Relaxed crystal structures

CaNiSi (Pnma), no spin, relaxed in r2SCAN:
{"group": "Pnma", "cell": {"a": 7.015, "b": 4.269, "c": 6.789}, "sites": [["Ca", "4c", 0.0138, 0.25, 0.6807], ["Si", "4c", 0.1812, 0.25, 0.1002], ["Ni", "4c", 0.3428, 0.25, 0.418]]}

CaRhBi (Pnma), relaxed in r2SCAN:
{"group": "Pnma", "cell": {"a": 7.409, "b": 4.71, "c": 7.95}, "sites": [["Ca", "4c", 0.0148, 0.25, 0.6987], ["Bi", "4c", 0.1872, 0.25, 0.0875], ["Rh", "4c", 0.3051, 0.25, 0.4131]]}

CaNiBi (Pnma), no spin, relaxed in r2SCAN:
{"group": "Pnma", "cell": {"a": 7.439, "b": 4.577, "c": 7.769}, "sites": [["Ca", "4c", 0.0116, 0.25, 0.702], ["Bi", "4c", 0.1951, 0.25, 0.0927], ["Ni", "4c", 0.3184, 0.25, 0.4197]]}

CaRhBi (P-62m), relaxed in r2SCAN:
{"group": "P-62m", "cell": {"a": 7.518, "c": 4.177}, "sites": [["Ca", "3g", 0.5997, 0, 0.5], ["Bi", "3f", 0.2668, 0, 0], ["Rh", "2c", "1/3", "2/3", 0], ["Rh", "1b", 0, 0, 0.5]]}

CaIrSb (P-62m), relaxed in r2SCAN:
{"group": "P-62m", "cell": {"a": 7.295, "c": 4.14}, "sites": [["Ca", "3g", 0.5955, 0, 0.5], ["Sb", "3f", 0.2641, 0, 0], ["Ir", "2c", "1/3", "2/3", 0], ["Ir", "1b", 0, 0, 0.5]]}

CaRhBi (I4/mmm), no spin, relaxed in r2SCAN:
{"group": "I4/mmm", "cell": {"a": 4.536, "c": 14.046}, "sites": [["Ca", "4e", 0, 0, 0.362], ["Rh", "4c", 0, 0.5, 0], ["Bi", "4e", 0, 0, 0.1212]]}

CaIrGe (Pnma), relaxed in r2SCAN:
{"group": "Pnma", "cell": {"a": 7.208, "b": 4.341, "c": 7.203}, "sites": [["Ca", "4c", -0.003, 0.25, 0.6801], ["Ir", "4c", 0.151, 0.25, 0.069], ["Ge", "4c", 0.3051, 0.25, 0.3892]]}
